Relaxed crystal structures

KAuIn2S4 (P-3m1), relaxed in r2SCAN+rVV10:
{"group": "P-3m1", "cell": {"a": 3.866, "c": 14.546}, "sites": [["Au", "1a", 0, 0, 0], ["K", "1b", 0, 0, 0.5], ["In", "2d", "1/3", "2/3", 0.2503], ["S", "2c", 0, 0, 0.1565], ["S", "2d", "2/3", "1/3", 0.3493]]}

CsAuIn2S4 (P-3m1), relaxed in r2SCAN+rVV10:
{"group": "P-3m1", "cell": {"a": 3.892, "c": 15.251}, "sites": [["Au", "1a", 0, 0, 0], ["Cs", "1b", 0, 0, 0.5], ["In", "2d", "1/3", "2/3", 0.2379], ["S", "2c", 0, 0, 0.1493], ["S", "2d", "2/3", "1/3", 0.3315]]}

KAuIn2SeS3 (P3m1), relaxed in r2SCAN+rVV10:
{"group": "P3m1", "cell": {"a": 3.908, "c": 14.717}, "sites": [["Au", "1a", 0, 0, 0], ["Se", "1a", 0, 0, 0.1627], ["In", "1b", "1/3", "2/3", 0.2638], ["S", "1c", "2/3", "1/3", 0.3608], ["K", "1a", 0, 0, 0.5091], ["S", "1b", "1/3", "2/3", 0.657], ["In", "1c", "2/3", "1/3", 0.754], ["S", "1a", 0, 0, 0.8453]]}

BaCuInS3 (Cmcm), relaxed in r2SCAN+rVV10:
{"group": "Cmcm", "cell": {"a": 3.946, "b": 13.093, "c": 10.135}, "sites": [["Ba", "4c", 0, 0.7456, 0.25], ["In", "4a", 0, 0, 0], ["Cu", "4c", 0, 0.4624, 0.25], ["S", "8f", 0, 0.3698, 0.0527], ["S", "4c", 0, 0.061, 0.25]]}

BaAuInS3 (Cmcm), relaxed in r2SCAN+rVV10:
{"group": "Cmcm", "cell": {"a": 4.048, "b": 14.258, "c": 10.394}, "sites": [["Ba", "4c", 0, 0.71, 0.25], ["In", "4a", 0, 0, 0], ["Au", "4c", 0, 0.3883, 0.25], ["S", "8f", 0, 0.3773, 0.0284], ["S", "4c", 0, 0.0483, 0.25]]}

NaBaInS3 (Cmcm), relaxed in r2SCAN+rVV10:
{"group": "Cmcm", "cell": {"a": 4.178, "b": 13.564, "c": 9.964}, "sites": [["Ba", "4c", 0, 0.7519, 0.25], ["In", "4a", 0, 0, 0], ["Na", "4c", 0, 0.478, 0.25], ["S", "8f", 0, 0.3691, 0.0398], ["S", "4c", 0, 0.0791, 0.25]]}

KCuIn2S4 (R3m), relaxed in r2SCAN+rVV10:
{"group": "R3m", "cell": {"a": 3.817, "c": 40.567}, "sites": [["K", "3a", 0, 0, 0.1291], ["Cu", "3a", 0, 0, 0.306], ["In", "3a", 0, 0, 0.7044], ["In", "3a", 0, 0, 0.5515], ["S", "3a", 0, 0, -0.002], ["S", "3a", 0, 0, 0.4057], ["S", "3a", 0, 0, 0.8482], ["S", "3a", 0, 0, 0.2522]]}

BaCuInS3 (Pmn21), relaxed in r2SCAN+rVV10:
{"group": "Pmn2_1", "cell": {"a": 4.03, "b": 6.213, "c": 11.657}, "sites": [["Ba", "2a", 0, 0.3881, 0.508], ["In", "2a", 0, 0.1351, 0.1903], ["Cu", "2a", 0, 0.3398, 0.7966], ["S", "2a", 0, 0.2328, -0.0096], ["S", "2a", 0, 0.7439, 0.2111], ["S", "2a", 0, 0.7148, 0.7958]]}

LiBaInS3 (Imm2), relaxed in r2SCAN+rVV10:
{"group": "Imm2", "cell": {"a": 4.058, "b": 5.278, "c": 13.137}, "sites": [["Li", "2a", 0, 0, 0], ["Ba", "2a", 0, 0, 0.2997], ["In", "2a", 0, 0, 0.6138], ["S", "2a", 0, 0, 0.8002], ["S", "2b", 0, 0.5, 0.6089], ["S", "2b", 0, 0.5, 0.9989]]}

BaCuInS3 (Cm), relaxed in r2SCAN+rVV10:
{"group": "Im", "cell": {"a": 6.251, "b": 3.995, "c": 11.631, "beta": 87.94}, "sites": [["Cu", "2a", 0.07, 0, 0], ["Ba", "2a", 0.0653, 0, 0.298], ["In", "2a", 1.0755, 0, 0.6233], ["S", "2a", -0.0618, 0, 0.8189], ["S", "2a", 0.465, 0, 0.5943], ["S", "2a", 0.4356, 0, 0.0124]]}

BaCuInS3 (Pna21), relaxed in r2SCAN+rVV10:
{"group": "Pna2_1", "cell": {"a": 7.967, "b": 11.686, "c": 6.245}, "sites": [["Ba", "4a", 0.1234, 0.245, 0], ["Cu", "4a", 0.1154, 0.9466, 0.0111], ["In", "4a", 0.1352, 0.5681, 0.9904], ["S", "4a", 0.1191, 0.9563, 0.3744], ["S", "4a", 0.1257, 0.7637, 0.875], ["S", "4a", 0.1309, 0.541, 0.3896]]}

BaCuInS3 (Pmn21), relaxed in r2SCAN+rVV10:
{"group": "Pmn2_1", "cell": {"a": 11.479, "b": 8.241, "c": 6.238}, "sites": [["Ba", "2a", 0, 0.114, 0], ["Ba", "2a", 0, 0.6569, 0.2709], ["Cu", "4b", 0.1655, 0.9274, 0.5578], ["In", "4b", 0.1992, 0.3586, 0.5557], ["S", "2a", 0, 0.4106, 0.6941], ["S", "2a", 0, 0.8396, 0.6938], ["S", "4b", 0.1936, 0.386, 0.1632], ["S", "4b", 0.2135, 0.8897, 0.2054]]}
